Relaxed point defects in SbMnCoRh (F-43m)

Each is one defect in a periodic cell, named by the atoms that it adds and removes. Nearby atoms may have rearranged, and its site needn't be the most stable one. Unless it was free, the lattice is the bulk crystal's, which may come from another functional.

One Co vacancy (Co15Mn16Rh16Sb16, net moment 93 μB), relaxed in r2SCAN:
63
Lattice="-6.1682 6.1682 -6.1682 6.1682 6.1682 -6.1682 6.1682 -6.1682 -6.1682" pbc="T T T"
Co 4.63 4.63 -16.963
Mn 3.086 3.086 -15.42
Sb 6.163 3.082 -15.415
Sb 3.082 6.163 -15.415
Co 4.622 1.543 -13.874
Co 1.543 4.622 -13.874
Rh 4.606 4.606 -13.858
Sb 0.044 0.044 -12.292
Mn 3.076 0.008 -12.328
Sb 3.04 3.04 -12.292
Mn 0.008 3.076 -12.328
Mn 6.168 3.086 -12.338
Mn 3.086 6.168 -12.338
Sb 6.163 6.163 -12.335
Co 4.622 -1.538 -10.793
Rh 4.663 1.542 -10.794
Co 7.71 1.542 -10.794
Rh 10.757 1.542 -10.794
Co -1.538 4.622 -10.793
Co 4.622 4.622 -10.795
Rh 1.542 4.663 -10.794
Co 1.542 7.71 -10.794
Rh 1.542 10.757 -10.794
Mn 3.086 -3.083 -9.251
Sb 6.163 -3.078 -9.254
Mn 0.008 0.008 -9.261
Sb 3.04 0.044 -9.296
Mn 6.168 -0.001 -9.251
Sb 0.044 3.04 -9.296
Mn -3.083 3.086 -9.251
Mn 3.076 3.076 -9.261
Sb -3.078 6.163 -9.254
Mn -0.001 6.168 -9.251
Mn 6.167 6.167 -9.252
Sb 6.17 3.09 -9.247
Sb 3.09 6.17 -9.247
Co 4.63 -4.627 -7.706
Co 1.543 -1.538 -7.715
Rh 4.606 -1.521 -7.731
Co -1.538 1.543 -7.715
Rh 1.542 1.542 -7.673
Co 4.622 1.541 -7.715
Rh 7.71 1.542 -7.71
Co -4.627 4.63 -7.706
Rh -1.521 4.606 -7.731
Co 1.541 4.622 -7.715
Rh 4.647 4.647 -7.69
Rh 1.542 7.71 -7.71
Sb 3.082 -3.078 -6.174
Mn 3.086 -0.001 -6.169
Sb 6.163 0.002 -6.174
Sb -3.078 3.082 -6.174
Mn -0.001 3.086 -6.169
Sb 3.09 3.09 -6.166
Mn 6.167 3.085 -6.17
Sb 0.002 6.163 -6.174
Mn 3.085 6.167 -6.17
Rh 1.542 -1.542 -4.626
Rh -1.542 1.542 -4.626
Co 1.542 1.542 -4.626
Rh 4.626 1.542 -4.626
Rh 1.542 4.626 -4.626
Rh 1.542 1.542 -1.579
